Relaxed structures: Fm-3m NbC(100) on Fm-3m TaC(100)

1 cell of NbC(100) on 1 of TaC(100), with [01-1] along [011]; the film is strained by −0.4% and −0.4% in the plane and +0.4% along its normal. The learned potential PET-MAD placed the film on the substrate, for up to three pairs of terminations. DFT then relaxed up to 6 Å on each side of the interface, with the rest of the substrate held and the rest of the film rigid, and the same atoms of each slab alone.

The interface (12 C, 6 Nb and 6 Ta atoms), relaxed in r2SCAN+rVV10:
24
Lattice="3.1504 0 0 0 3.1504 0 0 0 38.4" pbc="T T F"
C 0.004 0.003 6.85
Ta 1.579 1.579 7.073
C 1.576 1.576 9.131
Ta 0 0 9.21
C 0 0 11.382
Ta 1.575 1.575 11.382
C 1.575 1.575 13.582
Ta 0 3.15 13.621
Ta 1.575 1.575 15.808
C 0 3.15 15.827
Ta 3.15 3.15 18.02
C 1.575 1.575 18.053
C 0 0 20.251
Nb 1.577 1.575 20.314
C 1.574 1.574 22.501
Nb 3.147 3.149 22.513
Nb 1.577 1.575 24.705
C 3.15 3.15 24.76
C 1.574 1.574 26.977
Nb 3.149 3.15 26.977
Nb 1.576 1.575 29.177
C 0.001 3.15 29.229
Nb 0.003 0.002 31.298
C 1.578 1.575 31.518

The slab of Fm-3m TaC(100) alone (6 C and 6 Ta atoms), relaxed in r2SCAN+rVV10:
12
Lattice="3.1504 0 0 0 3.1504 0 0 0 25.6" pbc="T T F"
C 0.004 0.003 7.161
Ta 1.579 1.579 7.383
C 1.576 1.576 9.442
Ta 0 0 9.521
C 0 0 11.692
Ta 1.575 1.575 11.692
C 1.576 1.574 13.885
Ta 0 3.149 13.951
Ta 1.575 1.575 16.074
C 0 0 16.159
Ta 0 3.15 18.219
C 1.575 1.575 18.427

The strained slab of Fm-3m NbC(100) alone (6 C and 6 Nb atoms), relaxed in r2SCAN+rVV10:
12
Lattice="3.1504 0 0 0 3.1504 0 0 0 25.6" pbc="T T F"
C 0.039 3.147 7.173
Nb 1.614 1.571 7.369
C 1.614 1.571 9.435
Nb 0.038 3.146 9.52
Nb 1.607 1.57 11.657
C 0.031 3.144 11.722
C 1.615 1.572 13.931
Nb 0.04 3.147 13.931
Nb 1.617 1.572 16.131
C 0.042 3.147 16.183
Nb 0.044 3.15 18.252
C 1.619 1.573 18.473
